Relaxed structures from a DFT study of atomic H adsorbed on bare TiC(100)

They can include metastable forms and reference structures, such as a clean host or a free molecule. Learned potentials proposed many of the starting structures, and made any amorphous part.

A slab (C52HTi52), relaxed in r2SCAN+rVV10 with the first 52 atoms held:
105
Lattice="11.0156 0 0 0 11.0156 0 0 0 24" pbc="T T F"
C 0 0 5
Ti 2.118 0.424 5
C 4.237 0.847 5
Ti 6.355 1.271 5
C 8.473 1.695 5
Ti 10.592 2.118 5
C 1.695 2.542 5
Ti 3.813 2.966 5
C 5.931 3.389 5
Ti 8.05 3.813 5
C 10.168 4.237 5
Ti 1.271 4.66 5
C 3.389 5.084 5
Ti 5.508 5.508 5
C 7.626 5.931 5
Ti 9.745 6.355 5
C 0.847 6.779 5
Ti 2.966 7.203 5
C 5.084 7.626 5
Ti 7.203 8.05 5
C 9.321 8.473 5
Ti 0.424 8.897 5
C 2.542 9.321 5
Ti 4.66 9.745 5
C 6.779 10.168 5
Ti 8.897 10.592 5
Ti 0 0 7.16
C 2.118 0.424 7.16
Ti 4.237 0.847 7.16
C 6.355 1.271 7.16
Ti 8.473 1.695 7.16
C 10.592 2.118 7.16
Ti 1.695 2.542 7.16
C 3.813 2.966 7.16
Ti 5.931 3.389 7.16
C 8.05 3.813 7.16
Ti 10.168 4.237 7.16
C 1.271 4.66 7.16
Ti 3.389 5.084 7.16
C 5.508 5.508 7.16
Ti 7.626 5.931 7.16
C 9.745 6.355 7.16
Ti 0.847 6.779 7.16
C 2.966 7.203 7.16
Ti 5.084 7.626 7.16
C 7.203 8.05 7.16
Ti 9.321 8.473 7.16
C 0.424 8.897 7.16
Ti 2.542 9.321 7.16
C 4.66 9.745 7.16
Ti 6.779 10.168 7.16
C 8.897 10.592 7.16
C 0.003 0.001 9.333
Ti 2.118 0.423 9.301
C 4.234 0.847 9.334
Ti 6.362 1.274 9.289
C 8.471 1.695 9.321
Ti 10.587 2.121 9.296
C 1.695 2.539 9.333
Ti 3.816 2.97 9.296
C 5.932 3.391 9.32
Ti 8.049 3.815 9.293
C 10.167 4.237 9.32
Ti 1.268 4.668 9.289
C 3.39 5.087 9.321
Ti 5.51 5.509 9.293
C 7.626 5.931 9.319
Ti 9.743 6.354 9.293
C 0.847 6.777 9.321
Ti 2.969 7.195 9.289
C 5.086 7.625 9.32
Ti 7.204 8.048 9.293
C 9.32 8.472 9.32
Ti 0.421 8.893 9.296
C 2.541 9.324 9.333
Ti 4.665 9.742 9.296
C 6.781 10.168 9.321
Ti 8.89 10.589 9.289
Ti 4.281 0.856 11.389
Ti 8.471 1.699 11.397
Ti 1.686 2.586 11.389
Ti 5.935 3.396 11.397
Ti 10.162 4.24 11.397
Ti 3.393 5.087 11.397
Ti 7.626 5.931 11.398
Ti 0.843 6.777 11.397
Ti 5.09 7.623 11.397
Ti 9.318 8.467 11.397
Ti 2.551 9.277 11.388
Ti 6.782 10.164 11.397
Ti 10.972 11.007 11.388
C 6.358 1.272 11.503
C 10.583 2.125 11.501
C 3.82 2.975 11.501
C 8.049 3.816 11.503
C 1.27 4.663 11.503
C 5.51 5.509 11.502
C 9.742 6.354 11.502
C 2.967 7.2 11.503
C 7.204 8.048 11.503
C 0.417 8.889 11.501
C 4.67 9.738 11.501
C 8.895 10.591 11.503
C 2.119 0.424 11.564
H 2.102 0.404 12.685

A slab (C52HTi52), relaxed in rev-vdW-DF2 with the first 52 atoms held:
105
Lattice="11.0101 0 0 0 11.0101 0 0 0 23.988" pbc="T T F"
C 0 0 4.997
Ti 2.117 0.424 4.997
C 4.235 0.847 4.997
Ti 6.352 1.27 4.997
C 8.469 1.694 4.997
Ti 10.587 2.117 4.997
C 1.694 2.541 4.997
Ti 3.811 2.965 4.997
C 5.928 3.387 4.997
Ti 8.046 3.811 4.997
C 10.163 4.235 4.997
Ti 1.27 4.658 4.997
C 3.387 5.082 4.997
Ti 5.505 5.505 4.997
C 7.622 5.928 4.997
Ti 9.74 6.352 4.997
C 0.847 6.776 4.997
Ti 2.965 7.199 4.997
C 5.082 7.622 4.997
Ti 7.199 8.046 4.997
C 9.316 8.469 4.997
Ti 0.424 8.893 4.997
C 2.541 9.316 4.997
Ti 4.658 9.74 4.997
C 6.776 10.163 4.997
Ti 8.893 10.587 4.997
Ti 0 0 7.156
C 2.117 0.424 7.156
Ti 4.235 0.847 7.156
C 6.352 1.27 7.156
Ti 8.469 1.694 7.156
C 10.587 2.117 7.156
Ti 1.694 2.541 7.156
C 3.811 2.965 7.156
Ti 5.928 3.387 7.156
C 8.046 3.811 7.156
Ti 10.163 4.235 7.156
C 1.27 4.658 7.156
Ti 3.387 5.082 7.156
C 5.505 5.505 7.156
Ti 7.622 5.928 7.156
C 9.74 6.352 7.156
Ti 0.847 6.776 7.156
C 2.965 7.199 7.156
Ti 5.082 7.622 7.156
C 7.199 8.046 7.156
Ti 9.316 8.469 7.156
C 0.424 8.893 7.156
Ti 2.541 9.316 7.156
C 4.658 9.74 7.156
Ti 6.776 10.163 7.156
C 8.893 10.587 7.156
C 0.002 0 9.325
Ti 2.117 0.424 9.299
C 4.233 0.846 9.325
Ti 6.359 1.273 9.283
C 8.467 1.694 9.313
Ti 10.582 2.12 9.288
C 1.694 2.539 9.325
Ti 3.814 2.969 9.288
C 5.929 3.389 9.313
Ti 8.045 3.813 9.286
C 10.162 4.235 9.313
Ti 1.268 4.665 9.283
C 3.388 5.083 9.313
Ti 5.507 5.506 9.286
C 7.622 5.928 9.312
Ti 9.738 6.351 9.286
C 0.846 6.774 9.313
Ti 2.967 7.192 9.283
C 5.083 7.622 9.313
Ti 7.2 8.044 9.286
C 9.315 8.468 9.313
Ti 0.421 8.888 9.288
C 2.54 9.318 9.325
Ti 4.663 9.737 9.288
C 6.777 10.162 9.313
Ti 8.886 10.584 9.282
Ti 4.277 0.855 11.38
Ti 8.467 1.697 11.388
Ti 1.686 2.583 11.38
Ti 5.932 3.393 11.389
Ti 10.158 4.238 11.389
Ti 3.391 5.084 11.388
Ti 7.622 5.928 11.39
Ti 0.843 6.773 11.389
Ti 5.087 7.619 11.389
Ti 9.313 8.464 11.389
Ti 2.549 9.274 11.38
Ti 6.778 10.159 11.388
Ti 10.968 11.002 11.38
C 6.356 1.271 11.502
C 10.577 2.124 11.5
C 3.818 2.973 11.5
C 8.045 3.814 11.502
C 1.269 4.662 11.502
C 5.508 5.506 11.502
C 9.737 6.351 11.502
C 2.966 7.195 11.502
C 7.2 8.043 11.502
C 0.416 8.883 11.5
C 4.667 9.732 11.5
C 8.889 10.585 11.502
C 2.117 0.423 11.554
H 2.115 0.439 12.683

A slab (C52HTi52), relaxed in vdW-DF2 with the first 52 atoms held:
105
Lattice="11.2415 0 0 0 11.2415 0 0 0 24.492" pbc="T T F"
C 0 0 5.103
Ti 2.161 0.433 5.103
C 4.324 0.864 5.103
Ti 6.485 1.297 5.103
C 8.647 1.73 5.103
Ti 10.809 2.161 5.103
C 1.73 2.594 5.103
Ti 3.891 3.027 5.103
C 6.053 3.459 5.103
Ti 8.215 3.891 5.103
C 10.376 4.324 5.103
Ti 1.297 4.755 5.103
C 3.459 5.188 5.103
Ti 5.621 5.621 5.103
C 7.782 6.053 5.103
Ti 9.945 6.485 5.103
C 0.864 6.918 5.103
Ti 3.027 7.351 5.103
C 5.188 7.782 5.103
Ti 7.351 8.215 5.103
C 9.512 8.647 5.103
Ti 0.433 9.079 5.103
C 2.594 9.512 5.103
Ti 4.755 9.945 5.103
C 6.918 10.376 5.103
Ti 9.079 10.809 5.103
Ti 0 0 7.307
C 2.161 0.433 7.307
Ti 4.324 0.864 7.307
C 6.485 1.297 7.307
Ti 8.647 1.73 7.307
C 10.809 2.161 7.307
Ti 1.73 2.594 7.307
C 3.891 3.027 7.307
Ti 6.053 3.459 7.307
C 8.215 3.891 7.307
Ti 10.376 4.324 7.307
C 1.297 4.755 7.307
Ti 3.459 5.188 7.307
C 5.621 5.621 7.307
Ti 7.782 6.053 7.307
C 9.945 6.485 7.307
Ti 0.864 6.918 7.307
C 3.027 7.351 7.307
Ti 5.188 7.782 7.307
C 7.351 8.215 7.307
Ti 9.512 8.647 7.307
C 0.433 9.079 7.307
Ti 2.594 9.512 7.307
C 4.755 9.945 7.307
Ti 6.918 10.376 7.307
C 9.079 10.809 7.307
C 0.003 0 9.525
Ti 2.162 0.432 9.489
C 4.321 0.864 9.526
Ti 6.494 1.3 9.474
C 8.644 1.73 9.511
Ti 10.803 2.165 9.482
C 1.73 2.591 9.526
Ti 3.894 3.032 9.482
C 6.054 3.461 9.51
Ti 8.213 3.894 9.478
C 10.375 4.324 9.51
Ti 1.294 4.764 9.473
C 3.459 5.192 9.511
Ti 5.623 5.622 9.478
C 7.782 6.053 9.509
Ti 9.942 6.484 9.478
C 0.864 6.915 9.511
Ti 3.03 7.342 9.473
C 5.19 7.782 9.51
Ti 7.352 8.212 9.478
C 9.511 8.645 9.51
Ti 0.429 9.074 9.482
C 2.594 9.515 9.526
Ti 4.761 9.941 9.482
C 6.921 10.376 9.511
Ti 9.071 10.806 9.473
Ti 4.375 0.875 11.612
Ti 8.644 1.735 11.62
Ti 1.719 2.645 11.612
Ti 6.056 3.467 11.62
Ti 10.369 4.327 11.62
Ti 3.464 5.192 11.62
Ti 7.782 6.053 11.621
Ti 0.859 6.915 11.62
Ti 5.196 7.779 11.62
Ti 9.509 8.639 11.62
Ti 2.604 9.461 11.612
Ti 6.921 10.371 11.62
Ti 11.19 11.231 11.612
C 6.487 1.298 11.731
C 10.797 2.17 11.727
C 3.899 3.038 11.727
C 8.213 3.894 11.73
C 1.296 4.758 11.731
C 5.623 5.623 11.73
C 9.942 6.484 11.73
C 3.027 7.348 11.731
C 7.352 8.212 11.73
C 0.424 9.068 11.727
C 4.768 9.936 11.727
C 9.078 10.808 11.731
C 2.162 0.432 11.812
H 2.16 0.44 12.929

A slab (C52HTi52), relaxed in RPBE with the first 52 atoms held:
105
Lattice="11.1137 0 0 0 11.1137 0 0 0 24.2136" pbc="T T F"
C 0 0 5.045
Ti 2.137 0.428 5.045
C 4.275 0.855 5.045
Ti 6.412 1.282 5.045
C 8.548 1.71 5.045
Ti 10.686 2.137 5.045
C 1.71 2.565 5.045
Ti 3.847 2.992 5.045
C 5.984 3.419 5.045
Ti 8.122 3.847 5.045
C 10.258 4.275 5.045
Ti 1.282 4.702 5.045
C 3.419 5.129 5.045
Ti 5.557 5.557 5.045
C 7.694 5.984 5.045
Ti 9.832 6.412 5.045
C 0.855 6.839 5.045
Ti 2.992 7.267 5.045
C 5.129 7.694 5.045
Ti 7.267 8.122 5.045
C 9.404 8.548 5.045
Ti 0.428 8.976 5.045
C 2.565 9.404 5.045
Ti 4.702 9.832 5.045
C 6.839 10.258 5.045
Ti 8.976 10.686 5.045
Ti 0 0 7.224
C 2.137 0.428 7.224
Ti 4.275 0.855 7.224
C 6.412 1.282 7.224
Ti 8.548 1.71 7.224
C 10.686 2.137 7.224
Ti 1.71 2.565 7.224
C 3.847 2.992 7.224
Ti 5.984 3.419 7.224
C 8.122 3.847 7.224
Ti 10.258 4.275 7.224
C 1.282 4.702 7.224
Ti 3.419 5.129 7.224
C 5.557 5.557 7.224
Ti 7.694 5.984 7.224
C 9.832 6.412 7.224
Ti 0.855 6.839 7.224
C 2.992 7.267 7.224
Ti 5.129 7.694 7.224
C 7.267 8.122 7.224
Ti 9.404 8.548 7.224
C 0.428 8.976 7.224
Ti 2.565 9.404 7.224
C 4.702 9.832 7.224
Ti 6.839 10.258 7.224
C 8.976 10.686 7.224
C 0.003 0.001 9.414
Ti 2.137 0.428 9.385
C 4.272 0.854 9.414
Ti 6.419 1.285 9.369
C 8.546 1.71 9.4
Ti 10.681 2.14 9.375
C 1.71 2.562 9.413
Ti 3.85 2.997 9.375
C 5.985 3.421 9.4
Ti 8.12 3.849 9.372
C 10.257 4.275 9.4
Ti 1.28 4.709 9.369
C 3.42 5.132 9.4
Ti 5.559 5.558 9.372
C 7.694 5.984 9.399
Ti 9.829 6.411 9.372
C 0.854 6.836 9.4
Ti 2.995 7.259 9.369
C 5.131 7.693 9.4
Ti 7.268 8.119 9.372
C 9.403 8.547 9.4
Ti 0.425 8.971 9.375
C 2.564 9.407 9.414
Ti 4.707 9.829 9.375
C 6.842 10.258 9.4
Ti 8.969 10.683 9.368
Ti 4.321 0.864 11.482
Ti 8.546 1.714 11.49
Ti 1.701 2.611 11.482
Ti 5.987 3.426 11.49
Ti 10.252 4.277 11.49
Ti 3.424 5.132 11.49
Ti 7.694 5.984 11.491
Ti 0.85 6.837 11.49
Ti 5.136 7.691 11.49
Ti 9.401 8.542 11.49
Ti 2.574 9.357 11.482
Ti 6.841 10.254 11.49
Ti 11.067 11.105 11.482
C 6.414 1.283 11.613
C 10.675 2.145 11.609
C 3.855 3.003 11.609
C 8.12 3.85 11.612
C 1.281 4.704 11.613
C 5.56 5.558 11.612
C 9.829 6.41 11.612
C 2.993 7.264 11.613
C 7.268 8.119 11.612
C 0.419 8.965 11.61
C 4.713 9.823 11.61
C 8.974 10.685 11.613
C 2.137 0.428 11.68
H 2.137 0.427 12.807
